Relaxed surfaces of Zn2Ni3O8 (C2/m)

Miller indices refer to the conventional cell with roughly a = 9.8 Å, b = 5.6 Å, c = 4.9 Å, beta = 103.8°. A slab's termination, or an adsorbate's site, needn't be the most stable one. Unless it was free, the lattice is the bulk crystal's, which may come from another functional.

A (110) slab (9 Ni, 24 O and 6 Zn atoms), relaxed in r2SCAN+U:
39
Lattice="4.8016 0 0 1.1309 5.4679 0 0 0 27.3363" pbc="T T F"
O 3.065 2.164 6.937
O 5.045 5.133 7.242
Zn 4.475 3.192 7.603
Ni 2.474 0.734 7.712
O 0.869 1.565 8.252
O 2.734 4.635 8.393
Ni 1.144 5.457 8.842
O 3.221 0.819 9.352
O 5.06 3.914 9.456
Ni 3.532 4.761 10.095
Zn 1.205 2.349 10.241
O 0.883 0.306 10.482
O 2.884 3.187 10.758
O 4.165 4.934 11.806
O 5.057 2.358 12.038
Zn 4.737 0.27 12.264
Ni 3.532 3.343 12.466
O 2.004 4.184 13.13
O 2.723 1.809 13.18
Ni 1.131 2.623 13.668
O 0.257 1.063 14.206
O 4.341 3.438 14.156
Ni 3.531 1.904 14.87
Zn 2.327 4.977 15.073
O 2.006 2.889 15.298
O 2.899 0.313 15.531
O 4.18 2.059 16.578
O 1.379 4.94 16.855
Zn 1.056 2.897 17.096
Ni 3.532 0.485 17.242
O 2.004 1.333 17.88
O 3.842 4.428 17.985
Ni 2.249 5.258 18.495
O 4.329 0.611 18.943
O 1.393 3.681 19.085
Ni 4.589 4.513 19.624
Zn 2.588 2.055 19.734
O 2.019 0.114 20.094
O 3.998 3.082 20.399

A (100) slab (15 Ni, 40 O and 10 Zn atoms), relaxed in r2SCAN+U with the first 23 atoms held:
65
Lattice="4.8016 0 0 0 5.5775 0 0 0 36.7283" pbc="T T F"
O 3.21 0 14.612
O 0.874 1.262 14.725
O 3.037 2.789 14.677
O 0.874 4.316 14.725
Zn 4.721 2.789 15.628
Zn 1.211 0 16.397
O 2.896 0 17.348
O 0.256 1.527 17.3
O 0.256 4.05 17.3
O 2.722 2.789 17.413
Ni 3.532 1.385 18.364
Ni 1.131 2.789 18.364
Ni 3.532 4.192 18.364
O 4.341 2.789 19.315
O 4.168 0 19.38
O 2.005 1.527 19.429
O 2.005 4.05 19.429
Zn 1.05 0 20.332
Zn 2.342 2.789 21.1
O 1.387 1.262 22.003
O 1.387 4.316 22.003
O 3.853 0 22.116
O 4.026 2.789 22.051
Zn 3.66 0 7.748
O 0.701 0 7.864
O 2.746 1.581 7.885
O 2.746 3.997 7.885
O 0.41 2.789 7.993
Ni 1.258 1.4 8.933
Ni 3.632 2.789 8.946
Ni 1.258 4.178 8.933
O 1.94 0 9.915
O 2.028 2.789 9.91
O 4.512 1.505 9.997
O 4.512 4.072 9.997
Zn 3.562 0 10.975
Zn 0.085 2.789 11.655
O 3.93 1.268 12.6
O 1.759 2.789 12.644
O 3.93 4.31 12.6
O 1.594 0 12.705
Ni 0.001 0 13.661
Ni 2.4 1.405 13.661
Ni 2.4 4.172 13.661
Ni 2.261 0 23.067
Ni 4.663 1.405 23.068
Ni 4.663 4.172 23.068
O 0.668 0 24.023
O 3.133 1.268 24.129
O 0.502 2.789 24.084
O 3.133 4.31 24.129
Zn 2.177 2.789 25.074
Zn 3.501 0 25.753
O 2.551 1.505 26.732
O 2.551 4.072 26.732
O 0.322 0 26.813
O 0.234 2.789 26.818
Ni 1.004 1.4 27.795
Ni 3.432 2.789 27.782
Ni 1.004 4.178 27.795
O 1.852 2.789 28.735
O 4.317 1.581 28.844
O 4.317 3.997 28.844
O 1.561 0 28.864
Zn 3.403 0 28.98
